Relaxed point defects in Ag2ZnGeSe4 (I-4)

Each is one defect in a periodic cell, named by the atoms that it adds and removes. Nearby atoms may have rearranged, and its site needn't be the most stable one. Unless it was free, the lattice is the bulk crystal's, which may come from another functional.

One Se vacancy (Ag12Ge6Se23Zn6, charge +2), relaxed in r2SCAN+rVV10:
47
Lattice="-8.9703 2.9901 -5.4594 -2.9901 8.9703 5.4594 2.9901 8.9703 -5.4594" pbc="T T T"
Ag -5.935 8.922 -8.208
Se -7.501 10.624 -6.885
Se -1.455 10.644 -6.854
Se -4.414 7.303 -6.813
Se -7.606 16.656 -6.784
Zn -5.965 5.931 -5.573
Ag -2.965 9.027 -5.512
Ag -8.881 8.923 -5.391
Zn -6.482 11.677 -5.015
Se -4.544 4.439 -4.214
Se -7.184 7.425 -4.077
Se -1.331 7.587 -4.09
Se -4.694 10.41 -4.095
Se 1.337 10.381 -4.077
Se -1.339 13.434 -4.053
Se -7.403 13.619 -4.091
Se -4.789 16.404 -4.141
Se -7.267 19.489 -4.076
Ag -9.303 6.396 -3.131
Ge -5.673 2.843 -2.975
Ag -2.906 5.923 -2.806
Ag -8.968 11.932 -2.789
Ag -3.025 17.811 -2.817
Ge -5.931 8.908 -2.7
Ge -0.029 8.999 -2.687
Ag -3.059 11.935 -2.718
Ge -5.99 14.942 -2.699
Ge -0.054 14.959 -2.721
Se -4.418 7.613 -1.428
Se -7.402 10.258 -1.406
Se -1.495 10.283 -1.36
Se -10.521 13.601 -1.397
Se -4.49 13.681 -1.375
Se -1.426 4.315 -1.346
Se -1.48 16.274 -1.349
Zn -8.986 8.999 -0.099
Ag -5.838 11.907 -0.107
Zn -2.922 3.006 0.025
Zn -2.977 8.951 0.036
Ag -11.935 11.921 -0.015
Ag -0.153 12.012 -0.041
Zn -3.002 14.999 0.066
Ag -5.682 6.387 0.409
Se -1.682 7.381 1.37
Se -4.316 10.471 1.41
Se -1.722 13.445 1.418
Ge -3.003 11.951 2.747

One Se vacancy (Ag12Ge6Se23Zn6, charge +1, atomic moments summing to 0.7 μB), loosely relaxed in r2SCAN+rVV10:
47
Lattice="-8.9703 2.9901 -5.4594 -2.9901 8.9703 5.4594 2.9901 8.9703 -5.4594" pbc="T T T"
Ag -5.897 8.959 -8.27
Se -7.492 10.613 -6.875
Se -1.499 10.691 -6.927
Se -4.405 7.323 -6.823
Se -7.571 16.671 -6.783
Zn -5.875 5.91 -5.523
Ag -2.908 9.054 -5.548
Zn 0.04 11.873 -5.474
Ag -8.882 8.865 -5.408
Zn -6.424 11.721 -5.076
Se -4.607 4.341 -4.203
Se -4.778 16.361 -4.183
Se -7.165 7.415 -4.073
Se -1.326 7.568 -4.075
Se -4.683 10.401 -4.115
Se 1.371 10.367 -4.06
Se -1.307 13.41 -4.082
Se -7.379 13.613 -4.1
Se -7.244 19.532 -4.034
Ag -9.208 6.317 -3.051
Ag -2.972 5.868 -2.895
Ag -3.077 17.861 -2.853
Ag -8.975 11.94 -2.772
Ge -5.936 8.914 -2.7
Ge -0.013 8.987 -2.69
Ag -3.042 11.933 -2.737
Ge -0.047 14.943 -2.731
Ge -5.981 14.951 -2.693
Ge -6.042 3.18 -2.631
Se -1.459 4.299 -1.354
Se -4.414 7.608 -1.443
Se -7.4 10.257 -1.396
Se -1.473 10.283 -1.354
Se -10.504 13.633 -1.37
Se -4.494 13.67 -1.374
Se -1.493 16.283 -1.403
Ag -5.844 11.894 -0.08
Zn -2.967 8.944 0.033
Zn -9.005 9.06 -0.022
Ag -11.904 11.885 -0.025
Ag -0.14 12.042 -0.039
Zn -2.986 15.004 0.048
Ag -5.739 6.274 0.301
Se -1.663 7.365 1.36
Se -4.288 10.469 1.414
Se -1.72 13.456 1.43
Ge -2.995 11.959 2.765

One Se vacancy (Ag12Ge6Se23Zn6, charge -1, atomic moments summing to 0.7 μB), loosely relaxed in r2SCAN+rVV10:
47
Lattice="-8.9703 2.9901 -5.4594 -2.9901 8.9703 5.4594 2.9901 8.9703 -5.4594" pbc="T T T"
Ag -6.077 9.045 -8.166
Ge -3.027 12.092 -7.821
Se -1.213 10.579 -7.111
Se -4.456 7.331 -6.804
Se -7.727 10.655 -6.777
Se -7.542 16.659 -6.71
Ag -2.884 9.09 -5.682
Ag -8.807 20.702 -5.457
Se -4.166 11.464 -5.384
Zn -5.88 5.993 -5.328
Ag -8.858 8.66 -5.287
Zn -6.412 12.08 -5.336
Zn -6.001 18.048 -5.339
Se -4.872 16.117 -4.275
Se -1.367 7.553 -4.166
Se -4.655 4.385 -4.079
Se 1.443 10.317 -4.057
Se -1.222 13.322 -4.023
Se -7.076 7.499 -3.888
Se -7.613 13.451 -3.844
Se -7.233 19.477 -3.838
Ag -9.152 6.306 -3.027
Ag -3.311 11.858 -2.948
Ag -3.084 6.024 -2.823
Ge -0.081 8.993 -2.769
Ge -5.695 9.304 -2.82
Ge -6.087 14.873 -2.651
Ge 0.022 14.886 -2.73
Ag -9.199 11.818 -2.32
Se -1.593 10.331 -1.512
Se -1.48 4.348 -1.415
Se -4.579 13.556 -1.357
Se -1.475 16.221 -1.427
Se -4.512 7.663 -1.336
Se -7.411 10.223 -1.258
Se -10.578 13.745 -1.192
Zn -2.889 2.844 -0.057
Ag -0.083 11.889 -0.068
Zn -2.889 8.845 -0.024
Zn -3.019 14.915 -0.013
Ag -5.965 11.845 0.139
Ag -5.698 6.133 0.335
Se -1.58 7.341 1.408
Se -4.166 10.428 1.381
Se -1.683 13.419 1.386
Ag -6.002 8.647 2.351
Ge -2.992 11.962 2.767

One Zn vacancy (Ag12Ge6Se24Zn5, charge -2), relaxed in r2SCAN+rVV10:
47
Lattice="-8.9703 2.9901 -5.4594 -2.9901 8.9703 5.4594 2.9901 8.9703 -5.4594" pbc="T T T"
Ag -5.95 11.982 -10.858
Ge -2.995 12.001 -8.148
Ag -6.144 9.126 -8.005
Ag -5.844 14.773 -8.006
Se -4.424 7.374 -6.8
Se -1.496 10.644 -6.848
Se -7.539 16.581 -6.817
Se -7.481 10.937 -6.659
Se -4.503 12.968 -6.667
Ag -8.787 8.984 -5.607
Ag -3.139 14.862 -5.603
Zn -5.962 6.019 -5.471
Zn -5.995 17.946 -5.464
Zn -0.008 11.962 -5.428
Ag -3.042 9.151 -5.276
Ag -8.965 14.823 -5.329
Se -7.053 13.468 -4.252
Se -4.989 10.467 -4.241
Se -4.652 4.428 -4.125
Se -1.318 7.533 -4.127
Se -1.345 13.52 -4.094
Se -4.666 16.423 -4.087
Se -7.335 7.438 -4.022
Se 1.298 10.441 -4.035
Se -7.281 19.45 -4.033
Ag -3.152 11.801 -2.947
Ag -8.846 12.104 -2.932
Ag -3.002 5.996 -2.756
Ge -5.955 8.959 -2.76
Ge -6.068 14.977 -2.775
Ge -0.002 8.934 -2.681
Se -4.523 13.667 -1.463
Se -1.435 4.301 -1.362
Se -7.473 10.258 -1.424
Se -1.523 10.321 -1.432
Se -10.473 13.625 -1.409
Se -1.413 16.258 -1.357
Se -4.553 7.638 -1.329
Ag -5.959 11.948 -0.104
Zn -2.945 8.947 0
Zn -3.013 14.933 -0.036
Se -1.62 7.39 1.352
Se -4.278 10.519 1.353
Se -1.66 13.451 1.398
Ge -2.963 5.959 2.727
Ag -5.957 8.955 2.716
Ge -2.974 11.969 2.729

One Zn vacancy (Ag12Ge6Se24Zn5, charge -1, atomic moments summing to 0.7 μB), relaxed in r2SCAN+rVV10:
47
Lattice="-8.9703 2.9901 -5.4594 -2.9901 8.9703 5.4594 2.9901 8.9703 -5.4594" pbc="T T T"
Ag -5.95 11.996 -10.848
Ag -6.142 9.132 -7.999
Ag -5.843 14.782 -8.005
Se -4.436 7.366 -6.818
Se -1.519 10.651 -6.846
Se -7.537 16.574 -6.822
Se -7.484 10.948 -6.667
Se -4.502 12.976 -6.673
Ag -8.775 8.991 -5.617
Ag -3.123 14.859 -5.611
Zn -5.961 6.008 -5.47
Zn -5.999 17.938 -5.463
Zn -0.009 11.973 -5.448
Ag -3.048 9.132 -5.305
Ag -8.986 14.846 -5.349
Se -4.934 10.487 -4.194
Se -7.092 13.465 -4.243
Se -4.65 4.426 -4.124
Se -1.326 7.525 -4.133
Se -1.349 13.527 -4.098
Se -4.656 16.418 -4.088
Se -7.333 7.445 -4.036
Se 1.296 10.46 -4.041
Se -7.293 19.445 -4.037
Ag -3.087 11.813 -2.912
Ag -8.871 12.09 -2.913
Ge -5.98 8.96 -2.75
Ge -6.041 14.972 -2.771
Ge -5.995 3.031 -2.707
Ag -2.998 5.985 -2.75
Ge 0.008 8.929 -2.716
Se -4.518 13.649 -1.46
Se -1.429 4.305 -1.36
Se -7.482 10.269 -1.419
Se -1.502 10.296 -1.416
Se -10.475 13.621 -1.406
Se -1.412 16.27 -1.352
Se -4.55 7.64 -1.344
Ag -5.962 11.945 -0.094
Zn -2.958 8.936 0.009
Zn -3.004 14.933 -0.041
Se -1.617 7.376 1.342
Se -4.291 10.511 1.358
Se -1.665 13.453 1.412
Ge -2.966 5.97 2.731
Ag -5.965 8.961 2.73
Ge -2.981 11.96 2.732

One Ge vacancy (Ag12Ge5Se24Zn6, charge -4), relaxed in r2SCAN+rVV10:
47
Lattice="-8.9703 2.9901 -5.4594 -2.9901 8.9703 5.4594 2.9901 8.9703 -5.4594" pbc="T T T"
Ag -6.065 14.879 -7.971
Ag -5.746 8.893 -7.935
Se -7.497 10.618 -6.936
Se -1.55 10.616 -6.83
Se -4.405 13.227 -6.717
Se -7.532 16.713 -6.722
Ag -3.208 8.856 -5.607
Zn -5.973 6.201 -5.454
Ag -8.943 8.968 -5.494
Zn -0.04 11.958 -5.466
Zn -6.183 12.006 -5.371
Ag -8.863 14.786 -5.37
Ag -3.102 15.145 -5.327
Se -1.254 7.521 -4.259
Se -4.71 4.4 -4.173
Se -4.686 10.426 -4.105
Se 1.313 10.427 -4.083
Se -1.322 13.511 -4.095
Se -7.256 19.482 -4.076
Se -7.126 13.581 -3.961
Se -7.392 7.508 -3.942
Se -4.868 16.339 -3.947
Ag -8.969 12.131 -2.992
Ag -2.977 5.984 -2.936
Ge -0.038 8.92 -2.791
Ge -5.975 3.017 -2.712
Ge -5.995 9.026 -2.721
Ge 0.007 14.938 -2.704
Ag -3.114 12.033 -2.527
Se -4.581 13.83 -1.519
Se -7.372 15.998 -1.451
Se -1.48 4.294 -1.418
Se -4.514 7.639 -1.435
Se -1.458 10.277 -1.426
Se -7.426 10.39 -1.42
Se -1.479 16.224 -1.381
Se -10.522 13.658 -1.308
Ag -5.749 12.058 -0.139
Zn -2.976 14.665 -0.077
Zn -3 8.971 -0.038
Ag 0.003 17.873 -0.023
Zn -8.717 8.982 0.095
Se -1.678 7.444 1.363
Se -4.302 10.473 1.404
Se -1.581 13.397 1.459
Ag -6.067 8.86 2.5
Ge -2.946 11.94 2.729

One Ge vacancy (Ag12Ge5Se24Zn6, charge -3, atomic moments summing to 0.7 μB), relaxed in r2SCAN+rVV10:
47
Lattice="-8.9703 2.9901 -5.4594 -2.9901 8.9703 5.4594 2.9901 8.9703 -5.4594" pbc="T T T"
Ge -2.99 11.984 -8.159
Ag -5.75 8.866 -8.005
Ag -6.062 14.898 -7.973
Se -7.501 10.598 -6.938
Se -1.536 10.612 -6.847
Se -4.398 13.241 -6.713
Se -7.545 16.703 -6.704
Ag -3.188 8.882 -5.611
Ag -8.954 8.963 -5.479
Zn -0.042 11.952 -5.463
Ag -8.956 20.878 -5.465
Zn -5.954 6.156 -5.444
Zn -6.182 12.009 -5.409
Ag -8.851 14.776 -5.345
Ag -3.105 15.157 -5.302
Se -4.706 4.392 -4.162
Se -1.285 7.544 -4.225
Se -4.707 10.423 -4.124
Se 1.319 10.434 -4.074
Se -1.322 13.522 -4.095
Se -7.257 19.472 -4.071
Se -7.38 7.495 -3.964
Se -7.09 13.581 -3.961
Se -4.865 16.338 -3.912
Ag -8.945 12.144 -2.983
Ag -2.99 5.981 -2.91
Ge -0.026 8.935 -2.776
Ge -6.001 9.01 -2.727
Ge 0.008 14.943 -2.699
Ag -3.11 12.004 -2.642
Se -4.579 13.785 -1.498
Se -1.485 4.3 -1.412
Se -4.524 7.639 -1.428
Se -1.455 10.29 -1.416
Se -7.445 10.373 -1.431
Se -7.351 16.008 -1.433
Se -1.477 16.245 -1.375
Se -10.518 13.658 -1.324
Ag -5.787 12.029 -0.121
Zn -3.01 14.765 -0.063
Zn -2.994 8.963 -0.047
Zn -8.735 8.968 0.093
Se -1.677 7.451 1.377
Se -4.297 10.485 1.382
Se -1.602 13.397 1.423
Ag -6.024 8.846 2.496
Ge -2.96 11.951 2.733

One interstitial Se atom (Ag12Ge6Se25Zn6, charge -2), loosely relaxed in r2SCAN+rVV10:
49
Lattice="-8.9703 2.9901 -5.4594 -2.9901 8.9703 5.4594 2.9901 8.9703 -5.4594" pbc="T T T"
Ge -3.23 11.849 -8.286
Ag -6.029 14.791 -8.343
Ag -6.01 8.597 -8.168
Se -7.355 10.679 -6.982
Se -1.704 10.628 -6.892
Se -7.581 16.507 -6.908
Se -4.484 13.284 -6.825
Se -4.507 7.116 -6.648
Zn -6.52 5.954 -5.512
Zn -6.172 17.897 -5.477
Ag -3.105 8.976 -5.42
Zn -5.978 11.992 -5.43
Ag -8.764 9.571 -5.198
Se -5.202 4.297 -4.357
Se 1.155 10.477 -4.315
Se -1.325 13.479 -4.246
Se -7.368 13.491 -4.089
Se -4.816 16.426 -4.06
Se -7.593 19.333 -4.117
Se -1.352 7.53 -4.03
Se -7.342 7.682 -3.98
Se -4.661 10.51 -3.963
Se -2.565 4.023 -3.05
Ge 0.093 9 -2.861
Ge -0.088 14.855 -2.753
Ag -2.764 11.89 -2.722
Ge -6.058 14.92 -2.694
Ge -5.849 8.917 -2.615
Ag -8.716 11.819 -2.573
Ag -1.795 6.188 -1.746
Se -10.583 13.567 -1.716
Se -4.37 7.361 -1.573
Se -4.476 13.636 -1.499
Se -1.541 16.224 -1.452
Se -1.365 10.126 -1.35
Se -7.357 10.131 -1.163
Zn -2.971 3.355 -0.577
Se -0.615 4.076 -0.425
Zn -2.957 8.692 -0.12
Ag -5.887 11.997 -0.104
Ag -6.04 6.134 0.037
Ag -0.133 11.991 0.047
Zn -3.068 14.992 -0.006
Se -4.221 10.264 1.104
Se -1.859 13.396 1.346
Se -1.734 7.49 1.611
Ag -6.011 9.099 2.563
Ge -3.342 12.028 2.701
Ag -3.017 9.06 5.314

One interstitial Se atom (Ag12Ge6Se25Zn6, charge -1, atomic moments summing to 0.7 μB), loosely relaxed in r2SCAN+rVV10:
49
Lattice="-8.9703 2.9901 -5.4594 -2.9901 8.9703 5.4594 2.9901 8.9703 -5.4594" pbc="T T T"
Ge -3.167 11.822 -8.266
Ag -6.033 8.704 -8.22
Se -7.39 10.697 -6.967
Se -1.685 10.558 -6.873
Se -4.468 13.247 -6.859
Se -7.553 16.55 -6.918
Se -4.483 7.187 -6.751
Zn -6.333 5.977 -5.622
Zn -6.099 17.893 -5.479
Ag -3.078 8.922 -5.377
Zn -5.973 11.983 -5.44
Ag -8.799 9.59 -5.166
Se -5.068 4.357 -4.26
Se 1.202 10.493 -4.255
Se -1.358 13.461 -4.202
Se -7.336 7.623 -4.087
Se -7.347 13.495 -4.114
Se -4.752 16.372 -4.106
Se -7.516 19.354 -4.14
Se -1.322 7.525 -4.026
Se -4.667 10.478 -4.02
Se -2.557 4.072 -2.888
Ag -8.968 5.882 -2.864
Ge 0.064 9.028 -2.828
Ge -0.094 14.866 -2.753
Ge -5.887 8.908 -2.696
Ag -8.777 11.809 -2.687
Ag -2.896 11.939 -2.693
Ge -6.027 14.907 -2.722
Ag -1.783 6.278 -1.724
Se -10.561 13.534 -1.667
Se -4.391 7.388 -1.631
Se -1.406 10.197 -1.361
Se -4.571 13.598 -1.397
Se -1.538 16.203 -1.406
Se -7.376 10.147 -1.273
Se -0.677 4.132 -0.479
Zn -3.024 3.195 -0.393
Zn -3.036 8.769 -0.194
Ag -6.003 6.061 -0.062
Ag -0.081 12.003 0.016
Zn -3.071 14.944 0.004
Ag -6.049 11.967 0.089
Se -4.294 10.311 1.137
Se -1.842 13.362 1.355
Se -1.82 7.532 1.547
Ag -6.008 8.996 2.61
Ge -3.285 11.981 2.706
Ag -3.042 9.032 5.341

One interstitial Ag atom (Ag13Ge6Se24Zn6, charge +1), relaxed in r2SCAN+rVV10:
49
Lattice="-8.9703 2.9901 -5.4594 -2.9901 8.9703 5.4594 2.9901 8.9703 -5.4594" pbc="T T T"
Ag -6.021 9.01 -8.185
Ge -2.988 11.957 -8.135
Se -4.474 13.29 -6.869
Se -4.45 7.307 -6.826
Se -1.575 10.646 -6.755
Se -7.495 10.694 -6.814
Se -7.527 16.63 -6.791
Ag -8.894 8.913 -5.548
Ag -8.882 14.813 -5.504
Zn -5.946 5.981 -5.447
Zn -5.928 11.968 -5.448
Ag -3 14.791 -5.381
Zn -5.97 17.885 -5.4
Ag -8.963 20.807 -5.417
Ag -3.022 8.912 -5.347
Se -1.106 7.54 -4.198
Se -7.271 7.516 -4.089
Se 1.385 10.438 -4.109
Se -1.235 13.454 -4.076
Se -4.658 4.448 -4.046
Ag -1.905 4.743 -4.011
Se -4.671 10.433 -4.035
Se -7.234 13.461 -4.039
Se -4.63 16.36 -4.048
Se -7.244 19.446 -4.037
Ag -3.408 6.853 -3.168
Ag -9.073 12.014 -2.83
Ag -8.997 6.056 -2.748
Ge -6.063 9.029 -2.702
Ge 0.072 9.027 -2.725
Ag -2.99 12.011 -2.749
Ge -5.978 14.957 -2.686
Se -1.432 16.272 -1.468
Se -1.403 4.272 -1.448
Se -7.606 10.29 -1.435
Se -1.467 10.271 -1.428
Se -10.464 13.564 -1.272
Se -4.549 13.6 -1.299
Se -4.723 7.746 -1.21
Zn -2.77 14.847 -0.081
Zn -2.938 2.976 -0.033
Zn -2.924 8.922 -0.03
Ag -6.052 11.651 0.031
Se -1.623 7.362 1.29
Se -4.191 10.438 1.41
Se -1.547 13.309 1.386
Ge -2.932 5.974 2.707
Ag -6.047 9.059 2.709
Ge -2.868 11.877 2.792

One interstitial Zn atom (Ag12Ge6Se24Zn7, charge +2), relaxed in r2SCAN+rVV10:
49
Lattice="-8.9703 2.9901 -5.4594 -2.9901 8.9703 5.4594 2.9901 8.9703 -5.4594" pbc="T T T"
Ag -6.004 9.002 -8.234
Ge -3.176 11.959 -8.179
Ag -6.075 14.981 -8.209
Se -4.424 7.334 -6.903
Se -7.536 10.611 -6.829
Se -1.585 10.707 -6.814
Se -4.553 13.285 -6.832
Se -7.551 16.655 -6.838
Zn -5.95 6.066 -5.572
Ag -8.929 14.888 -5.519
Ag -3.011 8.84 -5.36
Ag -8.932 9.002 -5.354
Zn -6.026 11.92 -5.445
Ag -3.06 14.878 -5.445
Zn 0.007 11.952 -5.25
Se -7.287 7.441 -4.092
Se -1.261 7.475 -4.091
Se -4.662 10.407 -4.116
Se 1.336 10.351 -4.086
Se -7.286 13.487 -4.094
Se -1.347 13.512 -4.065
Se -4.668 16.404 -4.098
Se -7.31 19.444 -4.139
Se -4.714 4.409 -4.044
Zn -2.988 2.909 -2.862
Ag -3.016 6.088 -2.755
Ge -5.983 8.952 -2.78
Ag -8.953 11.907 -2.811
Ge -5.976 14.945 -2.755
Ge -0.003 8.943 -2.709
Ag -3.05 11.97 -2.742
Ge -0.024 14.968 -2.726
Se -1.45 4.222 -1.41
Se -4.627 7.611 -1.366
Se -7.44 10.248 -1.422
Se -1.479 10.28 -1.416
Se -10.423 13.592 -1.378
Se -4.541 13.655 -1.367
Se -1.472 16.271 -1.381
Zn -2.959 8.842 -0.172
Ag -6.005 11.936 -0.085
Zn -8.952 8.941 -0.034
Zn -2.96 14.925 -0.016
Se -1.601 13.402 1.319
Se -1.722 7.436 1.35
Se -4.214 10.522 1.365
Ag -5.989 8.95 2.697
Ge -2.81 11.958 2.719
Ag -2.965 8.953 5.402

One interstitial Zn atom (Ag12Ge6Se24Zn7, charge +1, atomic moments summing to 0.7 μB), relaxed in r2SCAN+rVV10:
49
Lattice="-8.9703 2.9901 -5.4594 -2.9901 8.9703 5.4594 2.9901 8.9703 -5.4594" pbc="T T T"
Ag -6.063 8.975 -8.258
Ge -3.133 11.96 -8.184
Ag -6.078 14.965 -8.243
Se -4.444 7.34 -6.908
Se -7.526 16.68 -6.877
Se -7.541 10.617 -6.838
Se -1.571 10.722 -6.8
Se -4.535 13.288 -6.849
Zn -5.92 6.007 -5.574
Ag -8.892 14.874 -5.575
Ag -8.923 3.01 -5.455
Zn -6.001 11.915 -5.471
Ag -2.981 8.842 -5.397
Ag -3.042 14.875 -5.436
Ag -8.927 9.001 -5.349
Zn -0.073 12.05 -5.2
Se -4.661 4.372 -4.053
Se -7.277 7.417 -4.124
Se -1.267 7.454 -4.098
Se -4.666 10.377 -4.136
Se 1.275 10.379 -4.104
Se -7.271 13.48 -4.129
Se -4.684 16.403 -4.113
Se -7.309 19.43 -4.091
Se -1.446 13.518 -3.923
Ag -8.919 11.875 -2.864
Zn -2.896 2.931 -2.844
Ge -6.003 8.931 -2.791
Ge -5.997 14.953 -2.764
Ag -2.999 6.068 -2.713
Ge -0.022 8.939 -2.723
Ag -3.136 11.91 -2.66
Ge -0.041 15.005 -2.711
Se -4.635 7.591 -1.397
Se -7.444 10.244 -1.439
Se -1.49 10.253 -1.401
Se -10.301 13.483 -1.352
Se -4.565 13.694 -1.352
Se -1.459 16.354 -1.384
Se -1.595 4.309 -1.275
Zn -3.022 8.855 -0.16
Ag -5.939 11.883 -0.102
Zn -2.918 14.956 -0.053
Zn -8.965 8.964 -0.029
Se -1.552 13.422 1.192
Se -1.746 7.436 1.326
Se -4.219 10.483 1.371
Ag -6.019 8.971 2.663
Ge -2.748 11.997 2.786

One interstitial Ge atom (Ag12Ge7Se24Zn6, charge +4), loosely relaxed in r2SCAN+rVV10:
49
Lattice="-8.9703 2.9901 -5.4594 -2.9901 8.9703 5.4594 2.9901 8.9703 -5.4594" pbc="T T T"
Ag -5.989 11.909 -10.794
Ag -5.746 8.978 -8.208
Ge -3.002 11.941 -8.133
Se -7.549 10.71 -6.889
Se -4.626 13.198 -6.948
Se -4.477 7.199 -6.796
Se -1.453 10.682 -6.797
Se -7.604 16.727 -6.765
Ag -2.961 8.911 -5.682
Ag -8.88 14.896 -5.587
Ag -3.204 14.857 -5.609
Zn -5.977 5.89 -5.396
Ag -8.969 8.858 -5.381
Zn -5.74 12.011 -5.188
Zn -0.168 12.005 -5.244
Se -4.672 4.335 -4.088
Se -7.25 7.483 -4.099
Se -1.154 7.477 -4.057
Se -4.54 10.286 -4.087
Se 1.375 10.552 -4.068
Se -7.333 13.446 -4.086
Se -1.407 13.647 -4.106
Se -4.704 16.352 -4.098
Se -7.213 19.487 -4.109
Ag -3.266 6.152 -2.935
Ag -8.997 11.925 -2.754
Ag -3.082 12.103 -2.816
Ge -6.032 14.938 -2.763
Ag -3.106 17.915 -2.8
Ag -9.006 6.214 -2.666
Ge -5.979 8.968 -2.72
Ge -0.026 9.265 -2.696
Ge 0.048 5.981 -2.573
Se -1.5 4.281 -1.577
Se -7.46 10.257 -1.427
Se -1.599 10.372 -1.365
Se -1.419 16.38 -1.433
Se -4.633 7.613 -1.32
Se -10.508 13.538 -1.317
Se -4.678 13.589 -1.336
Zn -2.935 14.882 -0.438
Zn -3.012 8.847 -0.031
Zn -8.925 8.969 0.008
Ag -6.03 11.812 0.017
Se -1.633 7.406 1.323
Se -4.32 10.393 1.324
Se -1.72 13.446 1.398
Ge -2.991 6.031 2.704
Ge -2.975 11.679 2.716

One interstitial Ge atom (Ag12Ge7Se24Zn6, charge +2), relaxed in r2SCAN+rVV10:
49
Lattice="-8.9703 2.9901 -5.4594 -2.9901 8.9703 5.4594 2.9901 8.9703 -5.4594" pbc="T T T"
Ag -6.039 8.99 -8.202
Ge -2.979 11.925 -8.069
Se -4.434 7.307 -6.892
Se -7.516 10.647 -6.8
Se -1.536 10.604 -6.755
Se -4.449 13.289 -6.844
Se -7.503 16.666 -6.784
Zn -5.952 6.062 -5.494
Zn -5.948 11.959 -5.469
Ag -3.052 8.923 -5.4
Zn -0.008 11.872 -5.37
Ag -2.961 14.836 -5.418
Ag -8.943 20.784 -5.344
Se -1.122 7.581 -4.215
Se -7.292 7.52 -4.081
Se -4.683 10.425 -4.075
Se -7.273 13.491 -4.128
Se -1.237 13.489 -4.075
Se -4.625 16.376 -4.109
Se -4.647 4.462 -4.034
Se 1.399 10.415 -4.048
Se -7.208 19.442 -3.999
Ge -1.948 4.732 -3.849
Ag -3.425 6.831 -3.292
Ag -9.003 12.006 -2.839
Ag -2.953 11.957 -2.829
Ge -5.981 14.956 -2.791
Ag -8.986 6.051 -2.701
Ge -6.059 9.044 -2.717
Ge 0.067 9.021 -2.673
Ag -3.041 17.921 -2.714
Se -4.529 13.592 -1.467
Se -1.417 4.156 -1.375
Se -7.521 10.349 -1.394
Se -1.466 10.29 -1.406
Se -1.414 16.265 -1.401
Se -4.677 7.747 -1.278
Se -10.424 13.508 -1.234
Ag -0.008 5.926 -0.057
Zn -2.862 14.829 -0.147
Zn -2.938 8.939 -0.039
Zn -8.926 8.969 0.035
Ag -5.95 11.811 0.012
Ag 0.027 11.937 -0.049
Se -1.644 7.408 1.32
Se -4.237 10.413 1.443
Se -1.659 13.319 1.414
Ge -2.928 5.99 2.726
Ge -2.841 11.779 2.826

One interstitial Ge atom (Ag12Ge7Se24Zn6, charge +1, atomic moments summing to 0.6 μB), loosely relaxed in r2SCAN+rVV10:
49
Lattice="-8.9703 2.9901 -5.4594 -2.9901 8.9703 5.4594 2.9901 8.9703 -5.4594" pbc="T T T"
Ge -3.056 11.839 -8.174
Ag -6.11 8.926 -8.11
Se -4.412 7.298 -6.853
Se -7.48 16.609 -6.875
Se -1.569 10.581 -6.767
Se -7.529 10.667 -6.764
Se -4.452 13.215 -6.805
Ag -8.907 14.92 -5.523
Zn -5.873 5.995 -5.44
Ag -3.051 8.95 -5.375
Zn -0.017 11.865 -5.423
Zn -5.975 11.975 -5.424
Ag -2.994 14.846 -5.444
Zn -6.017 17.903 -5.428
Ag -8.947 20.826 -5.41
Se -1.03 7.639 -4.244
Se -7.251 7.53 -4.094
Se 1.445 10.477 -4.071
Se -7.3 13.488 -4.068
Se -1.249 13.484 -4.117
Se -4.639 16.384 -4.112
Se -4.694 10.438 -4.037
Se -7.384 19.304 -4.026
Se -4.611 4.541 -3.876
Ge -1.963 4.852 -3.919
Ag -3.384 6.949 -3.313
Ag -9.029 11.964 -2.793
Ag -2.936 11.967 -2.812
Ge -5.972 14.96 -2.771
Ag -8.857 5.999 -2.692
Ge -6.065 9.048 -2.684
Ge 0.131 9.054 -2.704
Ag -3.039 17.943 -2.701
Se -1.456 4.192 -1.418
Se -1.438 10.283 -1.42
Se -4.528 13.589 -1.442
Se -1.407 16.238 -1.442
Se -4.666 7.751 -1.269
Se -7.54 10.333 -1.342
Se -10.427 13.567 -1.255
Ag 0.005 5.873 -0.075
Zn -2.822 14.816 -0.131
Zn -2.921 8.946 -0.037
Ag -6.037 11.855 0.09
Se -1.625 7.387 1.294
Se -4.237 10.408 1.419
Se -1.612 13.307 1.395
Ge -2.923 5.966 2.687
Ge -2.883 11.823 2.793

Se in place of one Ag atom (Ag11Ge6Se25Zn6, charge +1), loosely relaxed in r2SCAN+rVV10:
48
Lattice="-8.9703 2.9901 -5.4594 -2.9901 8.9703 5.4594 2.9901 8.9703 -5.4594" pbc="T T T"
Ag -5.981 9.03 -8.222
Se -6.553 14.615 -7.904
Se -4.444 13.177 -7.02
Se -4.433 7.327 -6.885
Se -7.52 10.625 -6.769
Se -1.505 10.664 -6.823
Se -7.756 16.658 -6.815
Ag -2.957 8.925 -5.48
Zn -5.936 11.958 -5.467
Zn -5.931 6.061 -5.429
Ag -8.806 8.873 -5.298
Ag -9.009 14.801 -5.29
Se -4.587 4.413 -4.189
Se -4.624 16.364 -4.163
Se -7.219 19.407 -4.158
Se -1.325 7.482 -4.066
Se -4.566 10.469 -4.126
Se -1.386 13.565 -4.125
Se 1.202 10.373 -4.05
Se -7.216 13.458 -4.049
Se -7.19 7.458 -3.912
Ge -5.869 2.937 -2.866
Ge -5.886 9.026 -2.777
Ag -3.058 5.946 -2.701
Ag -9.032 12.037 -2.724
Ag -3.007 12.032 -2.717
Ge -5.947 14.981 -2.74
Ag -3.031 17.934 -2.748
Ge -0.092 8.866 -2.605
Se -7.428 10.292 -1.469
Se -4.485 7.723 -1.361
Se -1.486 10.312 -1.374
Se -4.516 13.691 -1.352
Se -1.388 4.383 -1.343
Se -10.496 13.71 -1.32
Se -1.465 16.334 -1.343
Ag -6.022 5.939 -0.226
Zn -3.036 3.18 -0.096
Zn -8.883 8.917 -0.104
Ag -5.904 11.871 -0.086
Zn -2.973 9.004 0.036
Ag -11.881 11.978 0.009
Zn -2.964 14.95 0.02
Se -1.637 7.441 1.337
Se -4.29 10.512 1.418
Se -1.671 13.425 1.397
Ge -3.069 6.099 2.642
Ge -2.986 11.981 2.757
